Relaxed crystal structures

PtBi (P63/mmc), relaxed in PBE:
{"group": "P6_3/mmc", "cell": {"a": 4.429, "c": 5.571}, "sites": [["Pt", "2a", 0, 0, 0], ["Bi", "2c", "1/3", "2/3", 0.25]]}

BaRh (P63/mmc), relaxed in PBE:
{"group": "P6_3/mmc", "cell": {"a": 5.326, "c": 4.963}, "sites": [["Rh", "2a", 0, 0, 0], ["Ba", "2c", "1/3", "2/3", 0.25]]}
